Relaxed crystal structures

CeTh4O10 (I4/mmm), relaxed in HSE06:
{"group": "I4/mmm", "cell": {"a": 3.921, "c": 27.725}, "sites": [["Ce", "2a", 0, 0, 0], ["Th", "4e", 0, 0, 0.1995], ["Th", "4e", 0, 0, 0.4016], ["O", "4d", 0, 0.5, 0.25], ["O", "8g", 0, 0.5, 0.0482], ["O", "8g", 0, 0.5, 0.149]]}

ThSn2O6 (C2/m), relaxed in HSE06:
{"group": "C2/m", "cell": {"a": 10.472, "b": 3.945, "c": 7.255, "beta": 120.32}, "sites": [["Th", "2a", 0, 0, 0], ["Sn", "4i", 0.8261, 0, 0.3984], ["O", "4i", 0.98, 0, 0.3078], ["O", "4i", 0.6453, 0, 0.1073], ["O", "4i", 0.2743, 0, 0.404]]}

PbTh7O16 (Fm-3m), relaxed in HSE06:
{"group": "Fm-3m", "cell": {"a": 11.108}, "sites": [["Pb", "4a", 0, 0, 0], ["Th", "4b", 0.5, 0.5, 0.5], ["Th", "24d", 0, 0.25, 0.25], ["O", "32f", 0.1225, 0.1225, 0.1225], ["O", "32f", 0.3745, 0.3745, 0.3745]]}

PbO2 (Fm-3m), relaxed in HSE06:
{"group": "Fm-3m", "cell": {"a": 5.269}, "sites": [["Pb", "4a", 0, 0, 0], ["O", "8c", 0.25, 0.25, 0.25]]}

Th3PoO8 (Pm-3m), relaxed in HSE06:
{"group": "Pm-3m", "cell": {"a": 5.543}, "sites": [["Po", "1a", 0, 0, 0], ["Th", "3c", 0, 0.5, 0.5], ["O", "8g", 0.2476, 0.2476, 0.2476]]}

ThSb2O7 (Imma), relaxed in HSE06:
{"group": "Imma", "cell": {"a": 7.386, "b": 10.15, "c": 7.241}, "sites": [["Th", "4d", 0.25, 0.25, 0.75], ["Sb", "4c", 0.25, 0.25, 0.25], ["Sb", "4b", 0, 0, 0.5], ["O", "4e", 0, 0.25, 0.1541], ["O", "8h", 0, 0.3946, 0.7346], ["O", "16j", 0.1984, 0.3775, 0.4453]]}

Th3SnO8 (P2/c), relaxed in r2SCAN:
{"group": "P2/c", "cell": {"a": 10.913, "b": 5.612, "c": 5.564, "beta": 93.4}, "sites": [["Sn", "2e", 0, 0.183, 0.25], ["Th", "4g", 0.2434, 0.7381, 0.2157], ["Th", "2f", 0.5, 0.2446, 0.25], ["O", "4g", 0.1109, 0.0605, 0.9797], ["O", "4g", 0.1289, 0.4143, 0.3758], ["O", "4g", 0.37, 0.9915, -0.0178], ["O", "4g", 0.3727, 0.5104, 0.4888]]}

PbTh3O8 (P4/nbm), relaxed in HSE06:
{"group": "P4/nbm", "origin": 2, "cell": {"a": 5.601, "c": 10.961}, "sites": [["Pb", "2c", 0.75, 0.25, 0], ["Th", "2d", 0.75, 0.25, 0.5], ["Th", "4g", 0.25, 0.25, 0.2467], ["O", "8m", 0.008, 0.992, 0.3729], ["O", "8m", 0.0538, 0.9462, 0.8744]]}

Th3SnO8 (Pca21), relaxed in HSE06:
{"group": "Pca2_1", "cell": {"a": 5.606, "b": 21.554, "c": 5.536}, "sites": [["Sn", "4a", 0.9195, 0.055, 0.25], ["Th", "4a", 0.4865, 0.1765, 0.1765], ["Th", "4a", 0.9965, 0.3056, 0.1818], ["Th", "4a", 0.4986, 0.4352, 0.1818], ["O", "4a", 0.1282, 0.9921, 0.0854], ["O", "4a", 0.8129, 0.11, 0.959], ["O", "4a", 0.1596, 0.1195, 0.3454], ["O", "4a", 0.742, 0.24, 0.9298], ["O", "4a", 0.2598, 0.2417, 0.4342], ["O", "4a", 0.7521, 0.3703, 0.9329], ["O", "4a", 0.2478, 0.3705, 0.4308], ["O", "4a", 0.7493, 0.4999, 0.9318]]}

ThSn2O6 (Pca21), relaxed in r2SCAN:
{"group": "Pca2_1", "cell": {"a": 5.713, "b": 15.1, "c": 5.413}, "sites": [["Sn", "4a", 0.4097, 0.077, 0.2451], ["Sn", "4a", 0.9206, 0.2327, 0.25], ["Th", "4a", 0.4833, 0.4075, 0.1826], ["O", "4a", 0.1395, 0.0064, 0.4164], ["O", "4a", 0.1401, 0.1485, 0.0703], ["O", "4a", 0.633, 0.1639, 0.0865], ["O", "4a", 0.8121, 0.3114, 0.9583], ["O", "4a", 0.1561, 0.3261, 0.3453], ["O", "4a", 0.7342, 0.4974, 0.9386]]}

Th3PoO8 (R-3m), relaxed in HSE06:
{"group": "R-3m", "cell": {"a": 3.928, "c": 38.222}, "sites": [["Th", "3a", 0, 0, 0], ["Th", "6c", 0, 0, 0.2486], ["Po", "3b", 0, 0, 0.5], ["O", "6c", 0, 0, 0.0635], ["O", "6c", 0, 0, 0.1857], ["O", "6c", 0, 0, 0.3121], ["O", "6c", 0, 0, 0.4392]]}

Th3PoO8 (Cm), relaxed in r2SCAN:
{"group": "Cm", "cell": {"a": 6.867, "b": 3.945, "c": 12.991, "beta": 100.06}, "sites": [["Po", "2a", 0.02, 0, 0.003], ["Th", "2a", 0.4941, 0, 0.5029], ["Th", "2a", 0.2436, 0, 0.7563], ["Th", "2a", 0.7436, 0, 0.2495], ["O", "2a", 0.4323, 0, 0.3128], ["O", "2a", 0.5566, 0, 0.6928], ["O", "2a", 0.2942, 0, 0.9448], ["O", "2a", 0.6646, 0, 0.0608], ["O", "2a", 0.1817, 0, 0.5662], ["O", "2a", 0.8064, 0, 0.4395], ["O", "2a", 0.0577, 0, 0.1864], ["O", "2a", 0.9319, 0, 0.8194]]}

Th5SnO12 (Pca21), relaxed in HSE06:
{"group": "Pca2_1", "cell": {"a": 5.596, "b": 32.712, "c": 5.553}, "sites": [["Sn", "4a", 0.9193, 0.0363, 0.2504], ["Th", "4a", 0.4865, 0.1162, 0.1764], ["Th", "4a", 0.9966, 0.2013, 0.1817], ["Th", "4a", 0.4989, 0.2866, 0.1817], ["Th", "4a", 0.9997, 0.372, 0.1818], ["Th", "4a", 0.4999, 0.4573, 0.1818], ["O", "4a", 0.1278, 0.9947, 0.0859], ["O", "4a", 0.813, 0.0725, 0.9595], ["O", "4a", 0.1598, 0.0787, 0.3455], ["O", "4a", 0.7422, 0.1581, 0.9294], ["O", "4a", 0.2596, 0.1592, 0.4342], ["O", "4a", 0.752, 0.2439, 0.9329], ["O", "4a", 0.248, 0.244, 0.4306], ["O", "4a", 0.7497, 0.3293, 0.9317], ["O", "4a", 0.2504, 0.3293, 0.4318], ["O", "4a", 0.7501, 0.4146, 0.9318], ["O", "4a", 0.2499, 0.4147, 0.4317], ["O", "4a", 0.75, 0.5, 0.9318]]}

Th10Sn3O26 (P2/c), relaxed in HSE06:
{"group": "P2/c", "cell": {"a": 35.214, "b": 5.605, "c": 5.535, "beta": 95.67}, "sites": [["Sn", "2e", 0, 0.658, 0.25], ["Sn", "4g", 0.0668, 0.1692, 0.2963], ["Th", "4g", 0.1416, 0.7366, 0.2696], ["Th", "4g", 0.221, 0.2466, 0.3249], ["Th", "4g", 0.3007, 0.7489, 0.3749], ["Th", "4g", 0.3804, 0.2497, 0.425], ["Th", "4g", 0.4601, 0.7499, 0.475], ["O", "4g", 0.03, 0.3859, 0.0952], ["O", "4g", 0.0377, 0.8811, 0.1154], ["O", "4g", 0.1008, 0.0623, 0.0271], ["O", "4g", 0.1065, 0.4089, 0.4159], ["O", "4g", 0.1807, 0.9921, 0.0475], ["O", "4g", 0.1817, 0.5096, 0.5524], ["O", "4g", 0.2608, 0.002, 0.101], ["O", "4g", 0.2609, 0.498, 0.5989], ["O", "4g", 0.3405, -0.0004, 0.1499], ["O", "4g", 0.3406, 0.5003, 0.65], ["O", "4g", 0.4203, 0.0001, 0.2], ["O", "4g", 0.4203, 0.4999, 0.6999], ["O", "2f", 0.5, 0, 0.25], ["O", "2f", 0.5, 0.5, 0.25]]}
